Relaxed structures: Pmmn Cu3Sn(100) on R-3c InBO3(10-11)

2 cells of Cu3Sn(100) on 2 of InBO3(10-11), with [001] along [1-210]; the film is strained by +1.7% and −2.3% in the plane and +0.4% along its normal. The learned potential PET-MAD placed the film on the substrate, for up to three pairs of terminations. DFT then relaxed up to 6 Å on each side of the interface, with the rest of the substrate held and the rest of the film rigid, and the same atoms of each slab alone.

The interface (18 B, 36 Cu, 18 In, 54 O and 12 Sn atoms), relaxed in r2SCAN+rVV10:
138
Lattice="4.8395 0 0 0 10.667 0 0 0 44.8" pbc="T T F"
O 3.029 3.957 6.763
O 0.919 1.245 7.239
In 4.796 3.053 7.229
O 3.632 0.132 7.515
B 2.445 4.604 7.811
O 1.051 4.757 7.777
B 0.056 0.301 7.89
O 1.674 7.464 8.766
O 3.134 5.032 8.941
In 2.385 0.912 8.951
O 3.963 2.39 9.031
In 0.022 6.297 9.023
O 0.652 10.384 9.008
O 3.741 7.917 9.841
O 1.318 2.636 9.919
B 2.347 7.858 9.861
B 4.793 2.643 10.079
O 3.13 0.142 10.823
O 0.696 5.425 10.842
In 4.831 9.472 10.893
In 2.427 4.175 10.96
O 1.717 8.205 11.063
O 4.181 2.99 11.245
O 1.047 0.439 11.939
O 3.47 5.796 11.939
B 2.423 0.433 11.975
B 0.005 5.762 11.986
O 1.731 3.335 12.847
O 4.151 8.669 12.847
In 0 2.04 12.987
In 2.42 7.373 12.987
O 3.109 0.745 13.128
O 0.689 6.078 13.128
B 2.42 3.648 13.998
O 3.798 3.648 13.998
B 0 8.981 13.998
O 1.378 8.981 13.998
O 0.689 1.217 14.869
O 3.109 6.551 14.869
In 0 5.256 15.01
In 2.42 10.589 15.01
O 1.731 3.96 15.15
O 4.151 9.294 15.15
B 0 1.53 16.021
O 3.462 1.53 16.021
O 1.042 6.864 16.021
B 2.42 6.864 16.021
O 4.151 4.433 16.892
O 1.731 9.767 16.892
In 2.42 3.138 17.032
In 0 8.471 17.032
O 0.689 1.843 17.172
O 3.109 7.176 17.172
B 0 4.746 18.043
O 1.378 4.746 18.043
B 2.42 10.079 18.043
O 3.798 10.079 18.043
O 3.109 2.315 18.914
O 0.689 7.649 18.914
In 0 1.02 19.054
In 2.42 6.354 19.054
O 4.151 5.058 19.195
O 1.731 10.392 19.195
O 1.036 2.624 20.045
B 2.409 2.65 20.036
B 0.002 7.951 20.071
O 3.469 7.953 20.077
O 1.747 5.529 20.93
O 4.132 0.201 20.96
In 0.003 4.247 21.058
In 2.42 9.578 21.096
O 3.093 3.001 21.171
O 0.71 8.245 21.226
B 2.415 5.764 22.106
O 1.322 0.416 22.186
B 4.771 0.503 22.168
O 3.787 5.8 22.169
O 0.692 3.262 22.828
O 3.103 8.653 22.913
In 2.439 2.048 22.952
In 0.077 7.465 23.113
O 1.644 5.948 23.248
O 4.098 0.876 23.274
B 0.047 3.42 24.037
O 3.515 3.562 24.077
B 2.592 8.24 24.119
O 1.339 8.473 24.579
O 3.505 7.383 24.783
O 0.853 3.486 25.13
In 2.36 5.06 25.075
Cu 1.193 8.758 26.808
Sn 3.395 1.941 27.027
Sn 3.645 7.412 26.955
Cu 0.905 3.306 27.136
Cu 1.006 0.668 27.196
Cu 3.721 10.005 27.188
Cu 3.644 4.774 27.307
Cu 1.153 6.068 27.254
Sn 2.005 9.997 29.218
Cu 4.371 0.694 29.325
Cu 1.763 2.01 29.264
Cu 4.371 3.302 29.263
Sn 1.967 4.654 29.341
Cu 4.429 6.042 29.325
Cu 1.851 7.366 29.26
Cu 4.482 8.706 29.314
Cu 1.061 0.673 31.404
Cu 1.038 3.304 31.435
Cu 3.728 4.675 31.435
Cu 1.061 6.039 31.447
Cu 1.082 8.667 31.428
Sn 3.452 2.006 31.457
Sn 3.478 7.349 31.452
Cu 3.719 10.012 31.451
Cu 4.425 0.664 33.588
Cu 1.759 2.014 33.598
Cu 4.426 3.363 33.588
Sn 2.006 4.681 33.554
Cu 4.425 5.998 33.588
Cu 1.759 7.347 33.598
Cu 4.426 8.696 33.588
Sn 2.006 10.014 33.554
Cu 1.103 0.641 35.724
Sn 3.506 2.014 35.715
Cu 1.102 3.388 35.722
Cu 3.646 4.681 35.708
Cu 1.103 5.974 35.724
Sn 3.506 7.348 35.715
Cu 1.102 8.721 35.722
Cu 3.646 10.015 35.708
Cu 4.44 0.647 37.777
Cu 1.803 2.015 37.801
Cu 4.441 3.382 37.777
Cu 4.44 5.981 37.777
Cu 1.803 7.349 37.801
Cu 4.441 8.716 37.777
Sn 2.009 4.683 38.116
Sn 2.009 10.016 38.116

The strained slab of Pmmn Cu3Sn(100) alone (36 Cu and 12 Sn atoms), relaxed in r2SCAN+rVV10:
48
Lattice="4.8395 0 0 0 10.667 0 0 0 25.6" pbc="T T F"
Sn 3.506 1.993 7.182
Sn 3.507 7.326 7.181
Cu 1.058 0.671 7.497
Cu 1.059 3.315 7.497
Cu 3.686 4.659 7.47
Cu 1.06 6.003 7.497
Cu 1.06 8.646 7.497
Cu 3.688 9.993 7.47
Cu 4.392 0.707 9.569
Cu 1.855 1.992 9.553
Cu 4.392 3.277 9.569
Sn 2.007 4.658 9.573
Cu 4.393 6.04 9.569
Cu 1.856 7.325 9.553
Cu 4.393 8.61 9.569
Sn 2.007 9.992 9.571
Cu 1.06 0.681 11.7
Cu 1.06 3.302 11.7
Cu 3.742 4.659 11.702
Cu 1.06 6.015 11.7
Cu 1.06 8.637 11.699
Cu 3.74 9.992 11.701
Sn 3.461 1.992 11.756
Sn 3.462 7.325 11.756
Sn 2.009 4.659 13.834
Sn 2.009 9.992 13.834
Cu 4.428 0.642 13.867
Cu 1.762 1.992 13.878
Cu 4.429 3.34 13.867
Cu 4.428 5.975 13.867
Cu 1.762 7.325 13.878
Cu 4.429 8.674 13.867
Cu 1.106 0.619 16.003
Sn 3.509 1.992 15.994
Cu 1.105 3.366 16.001
Cu 3.649 4.659 15.987
Cu 1.106 5.952 16.003
Sn 3.509 7.326 15.994
Cu 1.105 8.699 16.001
Cu 3.649 9.992 15.987
Cu 4.443 0.625 18.056
Cu 1.806 1.993 18.081
Cu 4.444 3.36 18.057
Cu 4.443 5.958 18.056
Cu 1.806 7.327 18.081
Cu 4.444 8.693 18.057
Sn 2.012 4.661 18.396
Sn 2.012 9.994 18.396
